Relaxed crystal structures

TiWS4 (P63/mmc), relaxed in r2SCAN+rVV10:
{"group": "P6_3/mmc", "cell": {"a": 3.269, "c": 23.927}, "sites": [["Ti", "2a", 0, 0, 0], ["W", "2b", 0, 0, 0.25], ["S", "4f", "1/3", "2/3", 0.0611], ["S", "4f", "1/3", "2/3", 0.6861]]}

TiWS4 (P21/m), relaxed in r2SCAN+rVV10:
{"group": "P2_1/m", "cell": {"a": 11.543, "b": 3.291, "c": 8.324, "beta": 134.63}, "sites": [["W", "2e", 0.0958, 0.25, -0.007], ["Ti", "2e", 0.3669, 0.75, -0.0051], ["S", "2e", 0.0984, 0.25, 0.2827], ["S", "2e", 0.3183, 0.75, 0.2351], ["S", "2e", 0.5762, 0.25, 0.2377], ["S", "2e", 0.839, 0.75, 0.2439]]}

WS2 (P21/m), relaxed in r2SCAN+rVV10:
{"group": "P2_1/m", "cell": {"a": 5.707, "b": 3.242, "c": 6.02, "beta": 90.02}, "sites": [["W", "2e", 0.1977, 0.25, -0.0088], ["S", "2e", -0.0932, 0.25, 0.2813], ["S", "2e", 0.4168, 0.75, 0.217]]}

TiWS4 (P312), relaxed in r2SCAN+rVV10:
{"group": "P312", "cell": {"a": 6.182, "c": 41.898}, "sites": [["W", "1a", 0, 0, 0], ["W", "3j", 0.5, 0.5, 0], ["S", "2i", "2/3", "1/3", 0.038], ["S", "6l", 0.1667, 0.3333, 0.038], ["W", "2i", "2/3", "1/3", 0.1505], ["W", "6l", 0.1671, 0.3332, 0.1506], ["S", "2g", 0, 0, 0.1126], ["S", "6l", 0.5004, 0.5005, 0.1126], ["S", "2g", 0, 0, 0.1886], ["S", "6l", 0.501, 0.5011, 0.1885], ["Ti", "2g", 0, 0, 0.3007], ["Ti", "2h", "1/3", "2/3", 0.2989], ["Ti", "2i", "2/3", "1/3", 0.2981], ["S", "6l", 0.6686, -0.0003, 0.2672], ["S", "6l", 0.335, 0.0003, 0.3312], ["Ti", "2g", 0, 0, 0.433], ["Ti", "2h", "1/3", "2/3", 0.4331], ["Ti", "2i", "2/3", "1/3", 0.4332], ["S", "6l", 0.6666, 0, 0.4011], ["S", "6l", 0.3332, 0, 0.4651]]}

TiWS4 (P2), relaxed in r2SCAN+rVV10:
{"group": "P2", "cell": {"a": 6.221, "b": 16.749, "c": 12.49, "beta": 96.33}, "sites": [["Ti", "1a", 0, 0, 0], ["W", "1a", 0, 0.3349, 0], ["W", "1a", 0, 0.6672, 0], ["W", "1c", 0.5, -0.0023, 0], ["W", "1c", 0.5, 0.3361, 0], ["W", "1c", 0.5, 0.6653, 0], ["W", "2e", 0.2516, 0.1696, -0.0001], ["W", "2e", 0.2492, 0.501, 0], ["W", "2e", 0.2517, 0.8317, 0], ["S", "2e", 0.0268, 0.1132, 0.123], ["S", "2e", 0.5273, 0.1104, 0.1244], ["S", "2e", 0.0277, 0.4446, 0.126], ["S", "2e", 0.5275, 0.4461, 0.1259], ["S", "2e", 0.0277, 0.777, 0.1262], ["S", "2e", 0.5274, 0.7749, 0.1254], ["S", "2e", 0.2793, 0.2797, 0.1258], ["S", "2e", 0.777, 0.2799, 0.1262], ["S", "2e", 0.277, 0.6106, 0.1266], ["S", "2e", 0.7796, 0.6107, 0.1262], ["S", "2e", 0.2781, 0.9425, 0.1243], ["S", "2e", 0.7774, 0.9422, 0.1244], ["Ti", "1b", 0, 0.0042, 0.5], ["Ti", "1b", 0, 0.2046, 0.5], ["Ti", "1b", 0, 0.4046, 0.5], ["Ti", "1b", 0, 0.6048, 0.5], ["Ti", "1b", 0, 0.8048, 0.5], ["Ti", "1d", 0.5, 0.0943, 0.5], ["Ti", "1d", 0.5, 0.2942, 0.5], ["Ti", "1d", 0.5, 0.4944, 0.5], ["Ti", "1d", 0.5, 0.6944, 0.5], ["Ti", "1d", 0.5, 0.895, 0.5], ["S", "2e", 0.3553, 0.0005, 0.6125], ["S", "2e", 0.3543, 0.2008, 0.6123], ["S", "2e", 0.3531, 0.4, 0.611], ["S", "2e", 0.3555, 0.6005, 0.612], ["S", "2e", 0.3526, 0.801, 0.6107], ["S", "2e", 0.8525, 0.0984, 0.6105], ["S", "2e", 0.8554, 0.2985, 0.6121], ["S", "2e", 0.8533, 0.499, 0.6113], ["S", "2e", 0.854, 0.6982, 0.612], ["S", "2e", 0.8553, 0.8986, 0.6123]]}

TiWS4 (P-3m1), relaxed in r2SCAN+rVV10:
{"group": "P-3m1", "cell": {"a": 3.265, "c": 144.339}, "sites": [["Ti", "2c", 0, 0, 0.0203], ["Ti", "2c", 0, 0, 0.0609], ["Ti", "2c", 0, 0, 0.1015], ["Ti", "2c", 0, 0, 0.1421], ["Ti", "2c", 0, 0, 0.1827], ["Ti", "2c", 0, 0, 0.2232], ["S", "2d", "1/3", "2/3", 0.0304], ["S", "2d", "1/3", "2/3", 0.071], ["S", "2d", "1/3", "2/3", 0.1116], ["S", "2d", "1/3", "2/3", 0.1522], ["S", "2d", "1/3", "2/3", 0.1928], ["S", "2d", "1/3", "2/3", 0.2334], ["S", "2d", "2/3", "1/3", 0.0102], ["S", "2d", "2/3", "1/3", 0.0507], ["S", "2d", "2/3", "1/3", 0.0913], ["S", "2d", "2/3", "1/3", 0.1319], ["S", "2d", "2/3", "1/3", 0.1725], ["S", "2d", "2/3", "1/3", 0.2131], ["W", "2d", "1/3", "2/3", 0.2649], ["W", "2d", "2/3", "1/3", 0.3076], ["W", "2d", "1/3", "2/3", 0.3504], ["W", "2d", "2/3", "1/3", 0.3931], ["W", "2d", "1/3", "2/3", 0.4359], ["W", "2d", "2/3", "1/3", 0.4786], ["S", "2d", "2/3", "1/3", 0.2543], ["S", "2d", "2/3", "1/3", 0.2755], ["S", "2d", "1/3", "2/3", 0.297], ["S", "2d", "1/3", "2/3", 0.3182], ["S", "2d", "2/3", "1/3", 0.3397], ["S", "2d", "2/3", "1/3", 0.361], ["S", "2d", "1/3", "2/3", 0.3825], ["S", "2d", "1/3", "2/3", 0.4037], ["S", "2d", "2/3", "1/3", 0.4253], ["S", "2d", "2/3", "1/3", 0.4465], ["S", "2d", "1/3", "2/3", 0.468], ["S", "2d", "1/3", "2/3", 0.4892]]}

TiWS4 (Cm), relaxed in r2SCAN+rVV10:
{"group": "Cm", "cell": {"a": 12.734, "b": 3.267, "c": 70.262, "beta": 86.63}, "sites": [["W", "2a", 0, 0, 0], ["W", "2a", 0.4525, 0, 0.0387], ["W", "2a", 0.9071, 0, 0.0771], ["W", "2a", 0.363, 0, 0.1156], ["W", "2a", 0.8194, 0, 0.1541], ["W", "2a", 0.2762, 0, 0.1926], ["W", "2a", 0.7333, 0, 0.231], ["W", "2a", 0.1906, 0, 0.2695], ["W", "2a", 0.6484, 0, 0.308], ["W", "2a", 0.1066, 0, 0.3465], ["W", "2a", 0.5658, 0, 0.385], ["W", "2a", 0.0264, 0, 0.4236], ["W", "2a", 0.4907, 0, 0.462], ["Ti", "2a", 0.9562, 0, 0.5039], ["Ti", "2a", 0.3293, 0, 0.5435], ["Ti", "2a", 0.7122, 0, 0.5816], ["Ti", "2a", 0.0965, 0, 0.6198], ["Ti", "2a", 0.481, 0, 0.658], ["Ti", "2a", 0.8655, 0, 0.6962], ["Ti", "2a", 0.25, 0, 0.7343], ["Ti", "2a", 0.6347, 0, 0.7724], ["Ti", "2a", 0.0194, 0, 0.8104], ["Ti", "2a", 0.4046, 0, 0.8484], ["Ti", "2a", 0.7889, 0, 0.8863], ["Ti", "2a", 0.1779, 0, 0.9244], ["Ti", "2a", 0.5524, 0, 0.9615], ["S", "2a", 0.6351, 0, 0.9913], ["S", "2a", 0.3989, 0, 0.9831], ["S", "2a", 0.0862, 0, 0.0295], ["S", "2a", 0.8497, 0, 0.0224], ["S", "2a", 0.5412, 0, 0.0678], ["S", "2a", 0.3027, 0, 0.0611], ["S", "2a", -0.0033, 0, 0.1062], ["S", "2a", 0.7581, 0, 0.0997], ["S", "2a", 0.4531, 0, 0.1446], ["S", "2a", 0.2143, 0, 0.1382], ["S", "2a", 0.9098, 0, 0.183], ["S", "2a", 0.6709, 0, 0.1767], ["S", "2a", 0.3669, 0, 0.2215], ["S", "2a", 0.1278, 0, 0.2152], ["S", "2a", 0.8242, 0, 0.26], ["S", "2a", 0.5851, 0, 0.2537], ["S", "2a", 0.2818, 0, 0.2984], ["S", "2a", 0.0426, 0, 0.2923], ["S", "2a", 0.74, 0, 0.3368], ["S", "2a", 0.5006, 0, 0.3308], ["S", "2a", 0.1988, 0, 0.3753], ["S", "2a", 0.9594, 0, 0.3694], ["S", "2a", 0.6592, 0, 0.4136], ["S", "2a", 0.4192, 0, 0.4081], ["S", "2a", 0.1222, 0, 0.452], ["S", "2a", 0.8816, 0, 0.4471], ["S", "2a", 0.5857, 0, 0.49], ["S", "2a", 0.3502, 0, 0.4862], ["S", "2a", 0.4991, 0, 0.5286], ["S", "2a", 0.7723, 0, 0.5222], ["S", "2a", 0.8844, 0, 0.5664], ["S", "2a", 0.1516, 0, 0.5603], ["S", "2a", 0.2685, 0, 0.6042], ["S", "2a", 0.5361, 0, 0.5985], ["S", "2a", 0.6533, 0, 0.6423], ["S", "2a", 0.9208, 0, 0.6366], ["S", "2a", 0.0379, 0, 0.6804], ["S", "2a", 0.3055, 0, 0.6747], ["S", "2a", 0.4225, 0, 0.7186], ["S", "2a", 0.6901, 0, 0.7128], ["S", "2a", 0.807, 0, 0.7567], ["S", "2a", 0.0746, 0, 0.7509], ["S", "2a", 0.1916, 0, 0.7948], ["S", "2a", 0.4591, 0, 0.789], ["S", "2a", 0.5763, 0, 0.8329], ["S", "2a", 0.8436, 0, 0.8271], ["S", "2a", 0.9609, 0, 0.871], ["S", "2a", 0.228, 0, 0.8652], ["S", "2a", 0.347, 0, 0.9091], ["S", "2a", 0.6135, 0, 0.9035], ["S", "2a", 0.7285, 0, 0.9474], ["S", "2a", 0.9956, 0, 0.9417]]}

Ti6W7S26 (Cm), no spin, relaxed in r2SCAN+rVV10:
{"group": "Cm", "cell": {"a": 12.733, "b": 3.258, "c": 70.291, "beta": 86.71}, "sites": [["W", "2a", 0, 0, 0], ["W", "2a", 0.4526, 0, 0.0387], ["W", "2a", 0.9075, 0, 0.0771], ["W", "2a", 0.3636, 0, 0.1156], ["W", "2a", 0.8202, 0, 0.1541], ["W", "2a", 0.2773, 0, 0.1926], ["W", "2a", 0.7346, 0, 0.2311], ["W", "2a", 0.1921, 0, 0.2696], ["W", "2a", 0.65, 0, 0.3081], ["W", "2a", 0.1083, 0, 0.3466], ["W", "2a", 0.5673, 0, 0.3851], ["W", "2a", 0.0276, 0, 0.4237], ["W", "2a", 0.4899, 0, 0.4621], ["W", "2a", 0.9544, 0, 0.5018], ["Ti", "2a", 0.3178, 0, 0.5456], ["Ti", "2a", 0.703, 0, 0.5831], ["Ti", "2a", 0.0883, 0, 0.621], ["Ti", "2a", 0.4739, 0, 0.6589], ["Ti", "2a", 0.8595, 0, 0.6969], ["Ti", "2a", 0.2451, 0, 0.7348], ["Ti", "2a", 0.6307, 0, 0.7728], ["Ti", "2a", 0.0163, 0, 0.8107], ["Ti", "2a", 0.4024, 0, 0.8486], ["Ti", "2a", 0.7874, 0, 0.8864], ["Ti", "2a", 0.1768, 0, 0.9245], ["Ti", "2a", 0.5522, 0, 0.9615], ["S", "2a", 0.6352, 0, 0.9913], ["S", "2a", 0.3986, 0, 0.9831], ["S", "2a", 0.0864, 0, 0.0295], ["S", "2a", 0.8497, 0, 0.0224], ["S", "2a", 0.5416, 0, 0.0678], ["S", "2a", 0.3029, 0, 0.0611], ["S", "2a", -0.0026, 0, 0.1062], ["S", "2a", 0.7585, 0, 0.0997], ["S", "2a", 0.454, 0, 0.1446], ["S", "2a", 0.2149, 0, 0.1382], ["S", "2a", 0.911, 0, 0.1831], ["S", "2a", 0.6718, 0, 0.1767], ["S", "2a", 0.3683, 0, 0.2215], ["S", "2a", 0.129, 0, 0.2152], ["S", "2a", 0.8258, 0, 0.26], ["S", "2a", 0.5864, 0, 0.2538], ["S", "2a", 0.2836, 0, 0.2985], ["S", "2a", 0.0441, 0, 0.2923], ["S", "2a", 0.7417, 0, 0.3369], ["S", "2a", 0.5022, 0, 0.3309], ["S", "2a", 0.2006, 0, 0.3754], ["S", "2a", 0.9608, 0, 0.3695], ["S", "2a", 0.6605, 0, 0.4138], ["S", "2a", 0.4205, 0, 0.4081], ["S", "2a", 0.1226, 0, 0.4521], ["S", "2a", 0.8817, 0, 0.4469], ["S", "2a", 0.5871, 0, 0.4903], ["S", "2a", 0.3465, 0, 0.4858], ["S", "2a", 0.4913, 0, 0.5271], ["S", "2a", 0.7789, 0, 0.5219], ["S", "2a", 0.8805, 0, 0.5667], ["S", "2a", 0.1463, 0, 0.5603], ["S", "2a", 0.2638, 0, 0.6044], ["S", "2a", 0.5312, 0, 0.5986], ["S", "2a", 0.6489, 0, 0.6425], ["S", "2a", 0.9159, 0, 0.6367], ["S", "2a", 0.0339, 0, 0.6806], ["S", "2a", 0.301, 0, 0.6748], ["S", "2a", 0.419, 0, 0.7187], ["S", "2a", 0.6861, 0, 0.7129], ["S", "2a", 0.8041, 0, 0.7568], ["S", "2a", 0.0712, 0, 0.751], ["S", "2a", 0.1892, 0, 0.7949], ["S", "2a", 0.4563, 0, 0.789], ["S", "2a", 0.5745, 0, 0.8329], ["S", "2a", 0.8414, 0, 0.8271], ["S", "2a", 0.9596, 0, 0.871], ["S", "2a", 0.2263, 0, 0.8652], ["S", "2a", 0.346, 0, 0.9091], ["S", "2a", 0.6123, 0, 0.9035], ["S", "2a", 0.7282, 0, 0.9474], ["S", "2a", 0.9948, 0, 0.9416]]}

TiWS4 (P1), relaxed in r2SCAN+rVV10:
{"group": "P1", "cell": {"a": 6.692, "b": 8.814, "c": 5.882, "alpha": 90.25, "beta": 90.11, "gamma": 100.71}, "sites": [["W", "1a", 0.05, 0.02, 0], ["W", "1a", 0.4655, 0.019, 0.0038], ["W", "1a", 0.3214, 0.3016, 0.004], ["Ti", "1a", 0.8199, 0.3413, 0.0227], ["Ti", "1a", 0.6851, 0.6983, -0.0032], ["Ti", "1a", 0.1778, 0.656, 0.0069], ["S", "1a", 0.2818, 0.116, 0.295], ["S", "1a", 0.7826, 0.113, 0.2343], ["S", "1a", 0.6077, 0.4492, 0.2439], ["S", "1a", 0.1163, 0.443, 0.253], ["S", "1a", 0.9566, 0.7895, 0.2464], ["S", "1a", 0.4493, 0.7889, 0.2473], ["S", "1a", 0.058, 0.227, 0.7438], ["S", "1a", 0.5597, 0.228, 0.7457], ["S", "1a", 0.3959, 0.5535, 0.7716], ["S", "1a", 0.8945, 0.5602, 0.767], ["S", "1a", 0.731, 0.9089, 0.7644], ["S", "1a", 0.2289, 0.8911, 0.7406]]}

TiWS4 (Cm), relaxed in r2SCAN+rVV10:
{"group": "Cm", "cell": {"a": 12.582, "b": 3.273, "c": 69.859, "beta": 90.77}, "sites": [["W", "2a", 0, 0, 0], ["W", "2a", 0.4743, 0, 0.0385], ["W", "2a", 0.9464, 0, 0.0772], ["W", "2a", 0.4191, 0, 0.1158], ["W", "2a", 0.8921, 0, 0.1544], ["W", "2a", 0.3651, 0, 0.1931], ["W", "2a", 0.8382, 0, 0.2317], ["W", "2a", 0.3113, 0, 0.2704], ["W", "2a", 0.7844, 0, 0.309], ["W", "2a", 0.2573, 0, 0.3476], ["W", "2a", 0.7301, 0, 0.3863], ["W", "2a", 0.2023, 0, 0.4248], ["W", "2a", 0.6775, 0, 0.4638], ["Ti", "2a", 0.9459, 0, 0.5059], ["Ti", "2a", 0.5551, 0, 0.5445], ["Ti", "2a", 0.163, 0, 0.5827], ["Ti", "2a", 0.7697, 0, 0.621], ["Ti", "2a", 0.3762, 0, 0.6593], ["Ti", "2a", 0.9824, 0, 0.6976], ["Ti", "2a", 0.5885, 0, 0.7359], ["Ti", "2a", 0.1944, 0, 0.7742], ["Ti", "2a", 0.8, 0, 0.8124], ["Ti", "2a", 0.4055, 0, 0.8506], ["Ti", "2a", 1.0101, 0, 0.8887], ["Ti", "2a", 0.6136, 0, 0.9267], ["Ti", "2a", 0.2054, 0, 0.9657], ["S", "2a", 0.6398, 0, 0.9908], ["S", "2a", 0.3955, 0, 0.983], ["S", "2a", 0.1049, 0, 0.029], ["S", "2a", 0.861, 0, 0.0227], ["S", "2a", 0.5776, 0, 0.0676], ["S", "2a", 0.3333, 0, 0.0613], ["S", "2a", 0.0502, 0, 0.1062], ["S", "2a", 0.8059, 0, 0.1], ["S", "2a", 0.5231, 0, 0.1448], ["S", "2a", 0.2788, 0, 0.1387], ["S", "2a", 0.9961, 0, 0.1834], ["S", "2a", 0.7518, 0, 0.1773], ["S", "2a", 0.4692, 0, 0.2221], ["S", "2a", 0.2249, 0, 0.216], ["S", "2a", 0.9423, 0, 0.2607], ["S", "2a", 0.698, 0, 0.2546], ["S", "2a", 0.4154, 0, 0.2994], ["S", "2a", 0.171, 0, 0.2933], ["S", "2a", 0.8884, 0, 0.338], ["S", "2a", 0.644, 0, 0.3319], ["S", "2a", 0.3611, 0, 0.3767], ["S", "2a", 0.1169, 0, 0.3705], ["S", "2a", 0.8338, 0, 0.4154], ["S", "2a", 0.5893, 0, 0.4091], ["S", "2a", 0.3054, 0, 0.4541], ["S", "2a", 0.0635, 0, 0.4479], ["S", "2a", 0.7615, 0, 0.4928], ["S", "2a", 0.5116, 0, 0.4843], ["S", "2a", 0.3843, 0, 0.528], ["S", "2a", 0.9913, 0, 0.5665], ["S", "2a", 0.5985, 0, 0.6047], ["S", "2a", 0.205, 0, 0.643], ["S", "2a", 0.8113, 0, 0.6813], ["S", "2a", 0.4175, 0, 0.7196], ["S", "2a", 0.0235, 0, 0.758], ["S", "2a", 0.6295, 0, 0.7963], ["S", "2a", 0.2353, 0, 0.8346], ["S", "2a", 0.8408, 0, 0.8729], ["S", "2a", 0.445, 0, 0.9112], ["S", "2a", 0.0444, 0, 0.9491], ["S", "2a", 0.1177, 0, 0.5223], ["S", "2a", 0.7273, 0, 0.5606], ["S", "2a", 0.3344, 0, 0.599], ["S", "2a", 0.941, 0, 0.6373], ["S", "2a", 0.5474, 0, 0.6757], ["S", "2a", 0.1537, 0, 0.714], ["S", "2a", 0.7599, 0, 0.7524], ["S", "2a", 0.366, 0, 0.7907], ["S", "2a", 0.9721, 0, 0.829], ["S", "2a", 0.5779, 0, 0.8674], ["S", "2a", 0.1834, 0, 0.9059], ["S", "2a", 0.7808, 0, 0.9459]]}

TiWS4 (P63/mmc), relaxed in r2SCAN+rVV10:
{"group": "P6_3/mmc", "cell": {"a": 3.266, "c": 24.399}, "sites": [["Ti", "2a", 0, 0, 0], ["W", "2c", "1/3", "2/3", 0.25], ["S", "4f", "1/3", "2/3", 0.0601], ["S", "4e", 0, 0, 0.1873]]}

TiWS4 (Cm), no spin, relaxed in r2SCAN+rVV10:
{"group": "Cm", "cell": {"a": 12.69, "b": 3.271, "c": 27.596, "beta": 79.72}, "sites": [["W", "2a", 0, 0, 0], ["W", "2a", 0.4277, 0, 0.0998], ["W", "2a", 0.8578, 0, 0.1993], ["W", "2a", 0.2897, 0, 0.2987], ["W", "2a", 0.7253, 0, 0.3984], ["Ti", "2a", 0.1597, 0, 0.5048], ["Ti", "2a", 0.509, 0, 0.6062], ["Ti", "2a", 0.8682, 0, 0.7041], ["Ti", "2a", 0.2303, 0, 0.8028], ["Ti", "2a", 0.5784, 0, 0.899], ["S", "2a", 0.641, 0, 0.9768], ["S", "2a", 0.4102, 0, 0.9566], ["S", "2a", 0.0679, 0, 0.0757], ["S", "2a", 0.8348, 0, 0.0582], ["S", "2a", 0.4981, 0, 0.1748], ["S", "2a", 0.2631, 0, 0.1582], ["S", "2a", 0.9298, 0, 0.2737], ["S", "2a", 0.6941, 0, 0.2582], ["S", "2a", 0.3637, 0, 0.3726], ["S", "2a", 0.1284, 0, 0.3592], ["S", "2a", 0.8003, 0, 0.4709], ["S", "2a", 0.5658, 0, 0.4598], ["S", "2a", 0.688, 0, 0.5689], ["S", "2a", 0.9623, 0, 0.5531], ["S", "2a", 0.0486, 0, 0.6665], ["S", "2a", 0.3174, 0, 0.6517], ["S", "2a", 0.4086, 0, 0.7645], ["S", "2a", 0.6775, 0, 0.7504], ["S", "2a", 0.7629, 0, 0.8637], ["S", "2a", 0.0331, 0, 0.8488]]}

TiWS4 (P63/mmc), relaxed in r2SCAN:
{"group": "P6_3/mmc", "cell": {"a": 3.28, "c": 25.053}, "sites": [["Ti", "2a", 0, 0, 0], ["W", "2b", 0, 0, 0.25], ["S", "4f", "1/3", "2/3", 0.0583], ["S", "4f", "1/3", "2/3", 0.6891]]}
